Relaxed point defects in Ti2CN (R-3m)

Each is one defect in a periodic cell, named by the atoms that it adds and removes. Nearby atoms may have rearranged, and its site needn't be the most stable one. Unless it was free, the lattice is the bulk crystal's, which may come from another functional.

One interstitial He atom (C16HeN16Ti32), relaxed in r2SCAN with the lattice free:
65
Lattice="-6.0671 -3.5028 -4.968 0 -7.0057 4.968 -12.1341 -7.0057 4.968" pbc="T T T"
N -7.462 -4.45 -2.46
Ti -12.145 -8.752 -1.241
Ti -7.557 -6.131 -1.232
Ti -6.054 -3.527 -1.232
C -15.164 -10.505 0.002
C -10.619 -7.884 -0.003
C -7.575 -7.884 -0.003
C -6.057 -5.261 0.002
C -4.544 -2.635 -0.003
Ti -15.164 -12.254 1.248
Ti -16.665 -9.626 1.226
Ti -13.663 -9.626 1.226
Ti -10.694 -9.59 1.177
Ti -7.5 -9.59 1.177
Ti -9.097 -6.992 1.241
Ti -6.047 -7 1.226
Ti -7.572 -4.386 1.248
Ti -4.546 -4.4 1.226
Ti -3.03 -1.847 1.177
He -9.097 -10.512 2.064
N -15.164 -14.015 2.495
N -10.732 -11.456 2.508
N -16.672 -11.391 2.485
N -13.656 -11.391 2.485
N -15.164 -8.759 2.481
N -12.127 -8.762 2.473
N -6.066 -8.762 2.473
N -9.097 -8.624 2.508
N -7.579 -6.124 2.485
N -4.546 -6.134 2.481
N -6.071 -3.512 2.485
N -3.03 -3.503 2.473
Ti -18.183 -15.757 3.727
Ti -15.164 -15.752 3.745
Ti -16.668 -13.146 3.745
Ti -13.659 -13.146 3.745
Ti -10.637 -13.137 3.736
Ti -15.164 -10.529 3.727
Ti -12.14 -10.533 3.736
Ti -13.648 -7.884 3.724
Ti -10.6 -7.866 3.736
Ti -7.594 -7.866 3.736
Ti -4.546 -7.884 3.724
Ti -3.03 -5.258 3.724
Ti -9.097 -10.512 3.857
C -3.03 -7.009 4.934
C -16.674 -14.887 4.966
C -13.654 -14.887 4.966
C -15.164 -12.271 4.966
C -12.137 -12.267 4.97
C -9.097 -12.253 4.971
C -13.65 -9.641 4.965
C -10.605 -9.641 4.971
C -7.589 -9.641 4.971
C -12.127 -7.004 4.965
C -6.066 -7.004 4.965
Ti -15.164 -14.015 6.19
Ti -12.147 -14.006 6.194
Ti -13.648 -11.406 6.194
Ti -10.621 -11.392 6.216
Ti -12.115 -8.769 6.209
Ti -6.078 -8.769 6.209
N -13.648 -13.14 7.449
N -10.615 -13.13 7.453
N -12.123 -10.518 7.453

One N vacancy (C25N24Ti50), relaxed in r2SCAN:
99
Lattice="-7.5563 -4.3627 4.9517 0 8.7253 4.9517 -7.5563 4.3627 -4.9517" pbc="T T T"
N -9.066 3.491 -2.477
N -6.047 3.491 -2.477
N -7.556 6.106 -2.477
Ti -9.056 1.741 -1.232
Ti -6.057 1.741 -1.232
Ti -12.076 1.753 -1.221
Ti -3.036 1.753 -1.221
Ti -10.576 4.375 -1.232
Ti -7.556 4.363 -1.191
Ti -4.537 4.375 -1.232
Ti -9.077 6.972 -1.232
Ti -6.036 6.972 -1.232
Ti -7.556 9.582 -1.221
C -12.095 0 0
C -9.067 0 0
C -6.045 0 0
C -3.018 0 0
C 0 0 0
C -10.576 2.619 0.004
C -7.556 2.622 0.012
C -4.537 2.619 0.004
C -1.509 2.613 0
C -9.064 5.233 0.012
C -6.049 5.233 0.012
C -3.023 5.235 0
C -7.556 7.85 0.004
C -4.534 7.853 0
C -6.048 10.475 0
Ti -13.601 0.873 1.225
Ti -10.58 0.859 1.237
Ti -7.556 0.893 1.227
Ti -4.533 0.859 1.237
Ti -1.512 0.873 1.225
Ti -9.141 3.448 1.189
Ti -5.972 3.448 1.189
Ti -12.102 3.496 1.237
Ti -3.011 3.496 1.237
Ti -10.561 6.097 1.227
Ti -4.552 6.097 1.227
Ti -7.556 6.192 1.189
Ti -9.078 8.733 1.237
Ti -6.034 8.733 1.237
Ti -7.556 11.342 1.225
N -10.579 -0.872 2.476
N -7.556 -0.879 2.477
N -4.534 -0.872 2.476
N -12.096 1.742 2.474
N -3.017 1.742 2.474
N -9.063 1.752 2.476
N -6.049 1.752 2.476
N -13.601 4.363 2.476
N -10.571 4.363 2.476
N -4.542 4.363 2.476
N -1.512 4.363 2.476
N -12.096 6.983 2.477
N -9.063 6.973 2.476
N -6.049 6.973 2.476
N -3.017 6.983 2.477
N -10.579 9.597 2.476
N -7.556 9.604 2.474
N -4.534 9.597 2.476
Ti -7.556 -2.617 3.727
Ti -9.078 -0.008 3.715
Ti -6.034 -0.008 3.715
Ti -10.561 2.628 3.725
Ti -4.552 2.628 3.725
Ti -12.102 5.23 3.715
Ti -3.011 5.23 3.715
Ti -7.556 7.832 3.725
Ti -13.601 7.852 3.727
Ti -10.58 7.866 3.715
Ti -4.533 7.866 3.715
Ti -1.512 7.852 3.727
Ti -7.556 2.533 3.763
Ti -9.141 5.277 3.763
Ti -5.972 5.277 3.763
C -7.556 0.876 4.948
C -9.064 3.492 4.939
C -6.049 3.492 4.939
C -10.576 6.106 4.948
C -7.556 6.103 4.939
C -4.537 6.106 4.948
C -6.048 -1.749 4.952
C -4.534 0.873 4.952
C -3.023 3.49 4.952
C -1.509 6.112 4.952
Ti -7.556 4.363 6.143
Ti -7.556 -0.857 6.173
Ti -9.077 1.753 6.184
Ti -6.036 1.753 6.184
Ti -10.576 4.351 6.184
Ti -4.537 4.351 6.184
Ti -12.076 6.972 6.173
Ti -9.056 6.984 6.184
Ti -6.057 6.984 6.184
Ti -3.036 6.972 6.173
N -7.556 2.62 7.429
N -9.066 5.234 7.429
N -6.047 5.234 7.429
